Relaxed structures from a DFT study of one Ar atom on free-standing monolayer 1H-MoS2 with one S vacancy in the upper face

They can include metastable forms, forms that only their symmetry keeps from distorting, and reference structures, such as a clean host or a free molecule. Many lattices were held, and may come from another functional. Learned potentials proposed many of the starting structures, and made any amorphous part.

A sheet (27 Mo and 53 S atoms), relaxed in r2SCAN+rVV10:
80
Lattice="14.2902 8.2505 0 -14.2902 8.2505 0 0 0 17" pbc="T T F"
S 0 0 6.879
S -1.602 2.732 6.94
S 1.603 2.732 6.94
S -11.123 8.272 6.94
S 11.123 8.272 6.94
S -1.565 13.746 6.94
S 1.565 13.747 6.94
S -4.767 2.752 6.992
S 4.767 2.752 6.993
S -9.526 5.5 6.982
S -6.351 5.502 7.001
S -3.178 5.497 6.996
S 0 5.501 6.982
S 3.179 5.497 6.996
S 6.351 5.502 7
S 9.526 5.5 6.981
S -1.589 8.25 7.001
S 1.59 8.25 7.001
S -7.941 8.255 6.996
S -4.764 8.251 7.007
S 4.763 8.25 7.007
S 7.941 8.255 6.995
S -6.35 10.999 7
S -3.171 11 6.995
S 0 10.997 6.993
S 3.171 11 6.996
S 6.35 11 7.001
Mo -1.535 0.886 8.458
Mo 1.535 0.886 8.458
Mo -3.166 3.649 8.542
Mo 0 3.629 8.505
Mo 3.166 3.649 8.542
Mo -11.147 6.436 8.505
Mo 11.147 6.436 8.504
Mo -9.547 9.168 8.542
Mo 9.547 9.168 8.542
Mo -1.577 11.934 8.542
Mo 1.577 11.934 8.542
Mo 0 14.728 8.458
Mo -6.351 3.667 8.558
Mo 6.351 3.666 8.558
Mo -7.949 6.421 8.552
Mo -4.762 6.413 8.562
Mo -1.587 6.407 8.552
Mo 1.587 6.407 8.552
Mo 4.761 6.412 8.562
Mo 7.948 6.421 8.551
Mo -6.356 9.168 8.562
Mo -3.173 9.171 8.562
Mo 0 9.168 8.558
Mo 3.172 9.171 8.562
Mo 6.356 9.168 8.562
Mo -4.755 11.923 8.551
Mo 4.755 11.923 8.552
S -4.75 2.743 10.109
S -1.538 2.668 10.062
S 1.538 2.668 10.062
S 4.75 2.743 10.109
S -9.565 5.523 10.09
S -6.36 5.502 10.116
S -3.165 5.479 10.112
S 0 5.456 10.09
S 3.165 5.479 10.112
S 6.36 5.502 10.116
S 9.565 5.522 10.09
S -11.211 8.249 10.062
S -1.585 8.242 10.116
S 1.585 8.242 10.116
S 11.211 8.249 10.061
S -7.963 8.252 10.112
S -4.764 8.251 10.121
S 4.763 8.25 10.121
S 7.963 8.252 10.112
S -6.345 11.007 10.116
S -3.163 11.021 10.112
S 0 11.016 10.109
S 3.162 11.021 10.112
S 6.345 11.007 10.116
S -1.541 13.835 10.061
S 1.541 13.835 10.062

A sheet (1 Ar, 27 Mo and 53 S atoms), relaxed in r2SCAN+rVV10:
81
Lattice="14.2902 8.2505 0 -14.2902 8.2505 0 0 0 17" pbc="T T F"
S 0 0.007 5.694
S -1.602 2.738 5.756
S 1.603 2.738 5.756
S -4.766 2.757 5.808
S 4.766 2.757 5.809
S -9.527 5.506 5.797
S -6.351 5.507 5.816
S -3.178 5.501 5.811
S 0 5.504 5.798
S 3.178 5.5 5.811
S 6.351 5.507 5.815
S 9.527 5.505 5.796
S -11.123 8.278 5.756
S -7.942 8.26 5.811
S -4.763 8.255 5.822
S -1.59 8.255 5.816
S 1.589 8.254 5.816
S 4.763 8.255 5.821
S 7.941 8.26 5.81
S 11.123 8.278 5.755
S -6.35 11.004 5.815
S -3.17 11.005 5.81
S 0 11.003 5.807
S 3.17 11.005 5.81
S 6.35 11.005 5.815
S -1.565 13.753 5.754
S 1.565 13.753 5.755
Mo -1.535 0.891 7.272
Mo 1.535 0.891 7.272
Mo 0 3.634 7.321
Mo -11.148 6.441 7.32
Mo 11.148 6.441 7.319
Mo 0 14.734 7.271
Mo -6.351 3.671 7.372
Mo -3.166 3.654 7.358
Mo 3.166 3.654 7.358
Mo 6.351 3.671 7.373
Mo -7.949 6.426 7.367
Mo -4.762 6.417 7.377
Mo -1.587 6.411 7.367
Mo 1.587 6.411 7.367
Mo 4.762 6.417 7.377
Mo 7.949 6.426 7.366
Mo -9.548 9.173 7.358
Mo -6.356 9.173 7.377
Mo -3.172 9.176 7.377
Mo 0 9.173 7.372
Mo 3.172 9.176 7.377
Mo 6.356 9.173 7.376
Mo 9.547 9.173 7.357
Mo -4.755 11.928 7.366
Mo -1.577 11.941 7.356
Mo 1.577 11.941 7.357
Mo 4.755 11.929 7.366
S -4.751 2.747 8.923
S -1.539 2.671 8.878
S 1.538 2.671 8.878
S 4.751 2.747 8.924
S -9.566 5.527 8.905
S -6.36 5.507 8.931
S -3.165 5.484 8.927
S 0 5.461 8.906
S 3.165 5.484 8.927
S 6.36 5.507 8.93
S 9.566 5.527 8.904
S -1.585 8.248 8.93
S 1.585 8.248 8.93
S -11.212 8.254 8.877
S -7.963 8.257 8.927
S -4.763 8.256 8.935
S 4.764 8.256 8.935
S 7.963 8.257 8.926
S 11.211 8.254 8.877
S -6.345 11.012 8.93
S -3.162 11.026 8.926
S 0 11.022 8.923
S 3.162 11.026 8.926
S 6.345 11.012 8.93
S -1.54 13.841 8.876
S 1.539 13.841 8.877
Ar -0.011 16.482 11.306

A sheet (1 Ar, 27 Mo and 53 S atoms), relaxed in r2SCAN+rVV10:
81
Lattice="14.2902 8.2505 0 -14.2902 8.2505 0 0 0 17" pbc="T T F"
S 0.001 0.001 5.678
S -1.602 2.734 5.741
S 1.605 2.734 5.741
S -11.12 8.273 5.741
S 11.123 8.273 5.741
S -1.565 13.746 5.741
S 1.567 13.746 5.741
S -4.766 2.752 5.796
S 4.768 2.753 5.796
S -9.525 5.5 5.786
S -6.35 5.503 5.805
S -3.178 5.497 5.8
S 0.001 5.502 5.786
S 3.18 5.498 5.801
S 6.352 5.503 5.806
S 9.526 5.5 5.786
S -7.939 8.255 5.8
S -4.763 8.251 5.812
S -1.589 8.251 5.805
S 1.591 8.25 5.805
S 4.764 8.251 5.812
S 7.941 8.255 5.801
S -6.349 11 5.806
S -3.17 11 5.8
S 0.001 10.997 5.796
S 3.172 11 5.8
S 6.35 10.999 5.805
Mo -1.534 0.887 7.256
Mo 1.536 0.887 7.256
Mo -3.165 3.649 7.345
Mo 0.001 3.629 7.306
Mo 3.167 3.649 7.345
Mo -11.147 6.436 7.306
Mo 11.148 6.436 7.306
Mo -9.547 9.169 7.345
Mo 9.549 9.168 7.345
Mo -1.576 11.936 7.345
Mo 1.577 11.936 7.345
Mo 0.001 14.729 7.256
Mo -6.35 3.667 7.362
Mo 6.351 3.667 7.362
Mo -7.947 6.422 7.356
Mo -4.761 6.413 7.367
Mo -1.586 6.407 7.356
Mo 1.588 6.407 7.356
Mo 4.763 6.413 7.367
Mo 7.95 6.421 7.356
Mo -6.355 9.168 7.367
Mo -3.172 9.172 7.367
Mo 0.001 9.168 7.362
Mo 3.173 9.172 7.367
Mo 6.357 9.168 7.367
Mo -4.754 11.924 7.356
Mo 4.756 11.924 7.356
S -4.748 2.742 8.912
S -1.536 2.666 8.863
S 1.539 2.666 8.862
S 4.75 2.743 8.912
S -9.566 5.524 8.893
S -6.359 5.502 8.92
S -3.163 5.478 8.916
S 0.001 5.455 8.893
S 3.165 5.478 8.916
S 6.361 5.502 8.921
S 9.568 5.524 8.894
S -11.212 8.25 8.863
S -1.584 8.243 8.92
S 1.585 8.243 8.92
S 11.215 8.25 8.862
S -7.963 8.252 8.916
S -4.762 8.251 8.925
S 4.764 8.251 8.926
S 7.965 8.253 8.916
S -6.345 11.008 8.92
S -3.16 11.022 8.916
S 0.001 11.018 8.912
S 3.162 11.022 8.916
S 6.347 11.008 8.92
S -1.538 13.838 8.862
S 1.54 13.837 8.863
Ar -14.268 8.261 11.322
